Relaxed structures from a DFT study of the aqueous equilibrium [NbOF2(OH)(H2O)2] + HF ⇌ [NbOF3(H2O)2] + H2O

They can include metastable forms and fragments. Learned potentials proposed many of the starting structures.

A dissolved species (2 F, 3 H, 1 Nb and 3 O atoms, singlet), relaxed in B3LYP-D4 in a continuum of water:
9
pbc="F F F"
Nb -0.425 0.649 -0.142
F 1.063 1.891 -0.161
F -1.641 2.114 0.126
O -1.167 -0.531 1.169
O 1.355 -0.685 0.109
O -0.829 0.109 -1.722
H 2.112 -0.568 -0.492
H -1.66 -1.338 0.945
H 1.191 -1.642 0.167

A dissolved species (2 F, 5 H, 1 Nb and 4 O atoms, singlet), relaxed in B3LYP-D4 in a continuum of water:
12
pbc="F F F"
Nb -0.487 -0.437 -0.71
F 1.034 -1.591 -0.361
F -1.326 1.302 -0.508
O -0.765 -0.745 -2.387
O 0.033 0.111 1.595
O 1.27 0.966 -1.044
O -1.871 -1.525 0.059
H -1.971 -1.567 1.025
H 0.904 -0.133 1.948
H 2.14 0.696 -0.702
H 1.163 1.903 -0.809
H -0.124 1.021 1.896

A dissolved species (2 F, 5 H, 1 Nb and 4 O atoms, singlet), relaxed in B3LYP-D4 in a continuum of water:
12
pbc="F F F"
Nb 0.211 -0.69 -0.8
F -0.879 -1.871 0.307
F 1.772 -1.799 -0.605
O 1.062 1.002 -1.172
O -0.304 -1.124 -2.393
O 0.787 -0.063 1.48
O -1.578 0.584 -0.348
H -2.166 0.296 0.371
H 1.33 1.649 -0.501
H 0.993 0.859 1.7
H -1.441 1.539 -0.233
H 0.214 -0.381 2.195

A dissolved species with 12 outer waters (2 F, 29 H, 1 Nb and 16 O atoms, singlet), relaxed in B3LYP-D4 in a continuum of water:
48
pbc="F F F"
Nb -0.18 -0.9 2.282
F -1.774 -1.993 2.42
F 1.056 0.384 1.407
O -0.129 -1.855 0.312
O 1.023 -1.95 2.983
O -0.56 0.252 3.754
O -1.649 0.522 1.033
H 0.377 -1.465 -0.451
H -2.501 0.126 0.719
H -1.151 1.042 3.658
H -0.988 -2.223 -0.075
H -1.223 0.871 0.2
O -3.834 -0.519 -0.203
H -3.628 -0.116 -1.09
H -4.766 -0.33 -0.018
O 0.701 3.723 -1.048
H 1.314 3.49 -0.302
H 1.279 3.943 -1.794
O 2.22 2.926 1.073
H 1.761 2.091 1.282
H 3.117 2.639 0.779
O -2.876 0.436 -2.542
H -2.54 -0.397 -2.936
H -2.069 0.859 -2.166
O 4.691 1.903 0.26
H 4.336 0.99 0.141
H 4.962 2.185 -0.627
O 3.364 -2.737 1.643
H 2.538 -2.534 2.138
H 3.175 -3.563 1.174
O -2.336 -2.778 -0.757
H -2.998 -2.095 -0.507
H -2.179 -2.618 -1.715
O 1.249 -0.746 -1.71
H 2.128 -0.695 -1.26
H 1.38 -1.245 -2.531
O 3.29 -0.463 0.076
H 3.457 -1.319 0.54
H 2.554 -0.08 0.596
O -0.575 1.325 -1.298
H -0.12 2.204 -1.27
H 0.118 0.663 -1.514
O -1.791 -2.041 -3.402
H -2.16 -2.521 -4.16
H -0.836 -2.001 -3.57
O -2.106 2.382 3.008
H -2.085 1.85 2.179
H -3.034 2.38 3.29

A dissolved species with 12 outer waters (2 F, 29 H, 1 Nb and 16 O atoms, singlet), relaxed in B3LYP-D4 in a continuum of water:
48
pbc="F F F"
Nb 0.154 0.629 1.015
F -1.408 -0.481 1.334
F 1.431 1.562 -0.112
O 0.522 -0.936 -0.501
O 1.269 -0.125 2.156
O -0.42 2.135 1.985
O -1.274 1.321 -0.762
H 1.025 -0.721 -1.333
H -1.952 0.628 -0.997
H -0.997 2.944 1.849
H -0.182 -1.605 -0.724
H -0.767 1.48 -1.603
O 0.865 -2.772 2.761
H 1.044 -1.823 2.552
H 1.707 -3.233 2.626
O 3.762 -0.911 1.201
H 2.883 -0.636 1.551
H 3.709 -1.877 1.139
O -1.898 4.303 1.651
H -2.325 4.143 0.77
H -2.627 4.327 2.289
O -2.801 3.637 -0.82
H -2.299 2.787 -0.819
H -3.734 3.378 -0.85
O 0.185 1.782 -2.989
H 0.877 1.075 -2.977
H -0.249 1.721 -3.853
O -1.345 -3.834 1.492
H -0.529 -3.483 1.925
H -1.261 -4.798 1.537
O 4.23 0.17 -1.278
H 4.076 -0.234 -0.386
H 5.031 -0.257 -1.617
O -3.078 -0.577 -1.375
H -2.561 -1.411 -1.274
H -3.352 -0.557 -2.304
O 1.966 -0.259 -2.65
H 2.854 -0.11 -2.219
H 2.101 -0.936 -3.33
O 0.652 4.324 -1.89
H 0.183 4.956 -2.454
H 0.505 3.453 -2.319
O -1.406 -2.725 -0.952
H -1.247 -3.392 -1.637
H -1.418 -3.212 -0.082
O -0.524 -3.217 5.136
H -1.366 -3.581 4.825
H -0.012 -3.05 4.313

A dissolved species (3 F, 4 H, 1 Nb and 3 O atoms, singlet), relaxed in B3LYP-D4 in a continuum of water:
11
pbc="F F F"
Nb -0.764 0.647 -0.328
F -0.379 2.499 -0.595
F 0.066 0.017 -1.948
F -0.877 0.701 1.595
O -2.43 0.587 -0.755
O 1.556 0.565 0.315
O -0.628 -1.539 0.122
H 1.793 0.312 1.222
H 2.195 0.114 -0.26
H -0.506 -1.819 1.046
H -0.026 -2.086 -0.413

A dissolved species (3 F, 6 H, 1 Nb and 4 O atoms, singlet), relaxed in B3LYP-D4 in a continuum of water:
14
pbc="F F F"
Nb 0.278 -0.295 0.624
F -0.873 -1.876 0.761
F -0.012 1.612 0.238
F 1.458 -1.672 -0.117
O 0.842 -0.215 2.249
O -1.838 0.33 1.273
O 2.24 0.666 -0.117
O -0.473 -0.289 -1.643
H -2.154 1.169 0.899
H 2.134 1.523 -0.561
H -1.092 0.392 -1.952
H 2.769 0.102 -0.706
H -2.532 -0.333 1.124
H -0.747 -1.116 -2.072

A dissolved species (3 F, 4 H, 1 Nb and 3 O atoms, singlet), relaxed in B3LYP-D4 in a continuum of water:
11
pbc="F F F"
Nb 0.32 0.457 0.843
F 2 0.193 1.724
F 1.089 1.667 -0.45
F -0.339 -1.26 1.435
O -0.494 1.539 1.906
O -1.454 0.487 -0.488
O 1.002 -0.992 -0.903
H -1.562 -0.204 -1.164
H -2.33 0.649 -0.097
H 0.61 -1.875 -1.003
H 1.157 -0.661 -1.803

A dissolved species with 12 outer waters (3 F, 28 H, 1 Nb and 15 O atoms, singlet), relaxed in B3LYP-D4 in a continuum of water:
47
pbc="F F F"
Nb 1.66 0.413 2.326
F 3.213 0.228 3.455
F 2.58 1.8 1.301
F 1.085 -1.341 2.981
O 0.625 1.436 3.269
O 0.183 0.228 0.834
O 2.773 -0.868 0.768
H 0.197 -0.407 0.049
H -0.788 0.361 1.075
H 2.565 -1.845 0.749
H 2.745 -0.572 -0.173
O 2.302 -0.212 -1.898
H 2.891 -0.649 -2.531
H 1.523 -0.81 -1.777
O -1.581 -2.044 2.479
H -1.953 -1.204 2.138
H -0.69 -1.796 2.792
O -2.899 1.42 -1.102
H -2.197 2.115 -0.995
H -3.715 1.896 -1.317
O -1.875 -0.402 -2.813
H -2.558 -0.93 -3.253
H -2.35 0.259 -2.246
O -0.891 3.187 -0.598
H -0.995 4.065 -0.994
H 0.017 2.884 -0.866
O 2.192 -3.477 0.665
H 2.479 -3.944 1.464
H 1.21 -3.577 0.643
O -0.551 -3.525 0.443
H -1.067 -4.322 0.251
H -1.023 -3.049 1.177
O -2.354 0.52 1.444
H -2.716 0.729 0.55
H -2.233 1.407 1.86
O 1.662 2.458 -1.224
H 1.839 1.569 -1.596
H 2.049 2.402 -0.33
O -1.457 3.034 2.178
H -0.682 2.611 2.602
H -1.192 3.156 1.239
O 0.034 -1.43 -1.184
H -0.719 -1.16 -1.767
H -0.222 -2.271 -0.737
O 0.321 0.764 -4.117
H -0.475 0.359 -3.709
H 1.04 0.537 -3.503

A dissolved species with 12 outer waters (3 F, 28 H, 1 Nb and 15 O atoms, singlet), relaxed in B3LYP-D4 in a continuum of water:
47
pbc="F F F"
Nb 1.376 1.051 1.183
F 3.041 1.769 1.843
F 1.487 2.298 -0.296
F 1.681 -0.542 2.24
O 0.193 1.867 2.182
O -0.202 0.058 0.193
O 2.525 -0.237 -0.326
H -0.18 -0.469 -0.665
H -1.168 0.211 0.423
H 2.212 -1.188 -0.424
H 2.589 0.119 -1.26
O 0.284 -3.688 1.463
H -0.433 -4.268 1.166
H -0.118 -3.134 2.178
O 2.659 0.704 -2.813
H 3.002 0.04 -3.429
H 1.722 0.858 -3.091
O -2.74 0.478 0.773
H -2.647 0.333 1.743
H -2.681 1.455 0.669
O 0.007 1.06 -3.42
H -0.445 1.791 -2.921
H -0.227 1.191 -4.351
O -1.215 3.089 -2.083
H -1.412 3.07 -1.117
H -2.058 3.315 -2.505
O -3.104 -1.376 -1.297
H -3.768 -1.049 -1.922
H -3.081 -0.71 -0.574
O -1.79 0.282 3.347
H -2.18 0.652 4.153
H -1.078 0.906 3.08
O -0.768 -2.28 3.572
H -1.14 -1.369 3.496
H -1.465 -2.8 4
O 1.562 -2.668 -0.744
H 0.836 -2.334 -1.311
H 1.106 -3.004 0.067
O -1.845 3.074 0.624
H -2.222 3.891 0.984
H -1.12 2.817 1.235
O -0.467 -1.255 -2.055
H -1.442 -1.352 -1.917
H -0.35 -0.488 -2.666
O 5.223 -0.507 0.459
H 4.282 -0.421 0.188
H 5.562 -1.241 -0.074

A dissolved species with 12 outer waters (3 F, 30 H, 1 Nb and 16 O atoms, singlet), relaxed in B3LYP-D4 in a continuum of water:
50
pbc="F F F"
Nb 0.976 -0.783 0.678
F -0.327 -2.238 0.879
F 1.096 1.166 0.259
F 2.076 -2.444 0.516
O 1.27 -0.496 2.361
O -1.095 0.044 0.551
O 2.977 -0.306 -0.214
O 0.56 -0.947 -1.65
H -1.203 0.955 0.17
H 2.955 0.497 -0.814
H 0.331 -0.073 -2.058
H 3.277 -1.041 -0.791
H -1.757 -0.552 0.069
H -0.135 -1.599 -1.916
O -3.691 -2.373 1.867
H -4.646 -2.404 2.027
H -3.378 -1.569 2.341
O 1.203 -4.292 -1.32
H 1.459 -3.71 -0.574
H 1.814 -4.015 -2.024
O -2.58 0.013 2.91
H -3.28 0.678 2.822
H -2.058 0.084 2.077
O 2.869 1.732 -1.952
H 1.914 1.745 -2.194
H 3.337 1.517 -2.774
O -1.1 -3.045 -2.13
H -0.337 -3.617 -1.854
H -1.309 -3.301 -3.041
O 0.177 3.178 1.785
H -0.072 2.651 2.583
H 0.692 2.531 1.256
O -2.871 -1.482 -0.628
H -2.335 -2.153 -1.103
H -3.224 -1.926 0.179
O -1.431 2.569 -0.395
H -1.034 3.007 0.393
H -2.342 2.891 -0.462
O 3.008 -2.088 -2.443
H 3.398 -1.694 -3.237
H 2.121 -1.674 -2.358
O -0.246 1.385 3.869
H -1.122 0.97 3.72
H 0.372 0.742 3.461
O 0.128 1.588 -2.496
H -0.434 2.02 -1.812
H -0.251 1.835 -3.353
O 1.746 5.336 2.496
H 1.329 6.11 2.09
H 1.174 4.576 2.231

A dissolved species with 12 outer waters (3 F, 30 H, 1 Nb and 16 O atoms, singlet), relaxed in B3LYP-D4 in a continuum of water:
50
pbc="F F F"
Nb -0.23 -1.221 0.011
F -0.99 -3.011 -0.188
F -0.738 0.506 -0.741
F 1.36 -2.365 0.18
O -0.431 -0.904 1.73
O -2.502 -1.066 -0.21
O 1.565 0.053 -0.112
O 0.09 -1.554 -2.307
H -2.822 -0.131 -0.078
H 1.468 0.955 -0.506
H 0.456 -0.742 -2.738
H 2.48 -0.295 -0.315
H -3.036 -1.656 0.394
H -0.806 -1.687 -2.708
O 1.852 -0.952 3.362
H 2.447 -1.63 3.006
H 1.043 -1.015 2.808
O -2.049 -2.245 3.502
H -2.327 -1.633 4.201
H -1.428 -1.725 2.94
O -0.303 1.838 2.487
H -0.463 0.898 2.258
H 0.678 1.885 2.578
O -3.857 -2.629 1.485
H -4.724 -2.264 1.717
H -3.298 -2.515 2.295
O 4.01 -0.75 -0.765
H 4.679 -0.138 -0.422
H 3.993 -0.597 -1.745
O 3.704 -0.363 -3.44
H 2.824 0.086 -3.473
H 4.324 0.262 -3.845
O -1.062 3.181 0.278
H -1.217 4.11 0.508
H -0.764 2.743 1.123
O -2.567 -1.85 -2.91
H -2.947 -1.153 -3.465
H -2.72 -1.552 -1.985
O 2.478 1.652 2.707
H 2.785 1.645 1.788
H 2.372 0.696 2.938
O -3.339 1.501 0.065
H -2.56 2.103 0.113
H -3.859 1.697 0.859
O 1.159 2.505 -1.236
H 1.813 3.215 -1.155
H 0.351 2.814 -0.753
O 1.185 0.74 -3.365
H 1.115 1.456 -2.689
H 0.811 1.104 -4.181
